Relaxed crystal structures

SrLaAlGeO6 (I-4), relaxed in r2SCAN:
{"group": "I-4", "cell": {"a": 5.368, "c": 7.606}, "sites": [["Al", "2a", 0, 0, 0], ["Ge", "2b", 0, 0, 0.5], ["Sr", "2c", 0, 0.5, 0.25], ["La", "2d", 0, 0.5, 0.75], ["O", "4e", 0, 0, 0.251], ["O", "8g", 0.2629, 0.2389, 0.0018]]}

SrLaAlGeO6 (R3), relaxed in r2SCAN:
{"group": "R3", "cell": {"a": 5.373, "c": 13.15}, "sites": [["Al", "3a", 0, 0, 0], ["Ge", "3a", 0, 0, 0.5001], ["Sr", "3a", 0, 0, 0.25], ["La", "3a", 0, 0, 0.7501], ["O", "9b", 0.1516, 0.3346, 0.0837], ["O", "9b", 0.8443, 0.6654, 0.9164]]}

La2BeGeO6 (R-3), relaxed in r2SCAN:
{"group": "R-3", "cell": {"a": 5.332, "c": 13.032}, "sites": [["La", "6c", 0, 0, 0.2499], ["Be", "3a", 0, 0, 0], ["Ge", "3b", 0, 0, 0.5], ["O", "18f", 0.0006, 0.4787, 0.7498]]}
